Relaxed crystal structures

LaRhSe3 (Pnma), relaxed in r2SCAN+rVV10:
{"group": "Pnma", "cell": {"a": 8.122, "b": 3.986, "c": 13.578}, "sites": [["La", "4c", 0.1071, 0.25, 0.1709], ["Rh", "4c", 0.3289, 0.25, 0.9504], ["Se", "4c", -0.0011, 0.25, 0.3988], ["Se", "4c", 0.1786, 0.25, 0.7881], ["Se", "4c", 0.345, 0.25, 0.5005]]}

YScSe3 (Cmcm), relaxed in r2SCAN+rVV10:
{"group": "Cmcm", "cell": {"a": 3.86, "b": 12.608, "c": 9.611}, "sites": [["Y", "4c", 0, 0.2519, 0.25], ["Sc", "4a", 0, 0, 0], ["Se", "4c", 0, 0.9149, 0.25], ["Se", "8f", 0, 0.3572, 0.5626]]}

YScSe3 (Pnma), relaxed in r2SCAN+rVV10:
{"group": "Pnma", "cell": {"a": 7.309, "b": 9.902, "c": 6.621}, "sites": [["Y", "4c", 0.1083, 0.25, 0.9556], ["Sc", "4b", 0, 0, 0.5], ["Se", "4c", 0.4549, 0.25, 0.1481], ["Se", "8d", 0.3186, 0.0706, 0.6706]]}
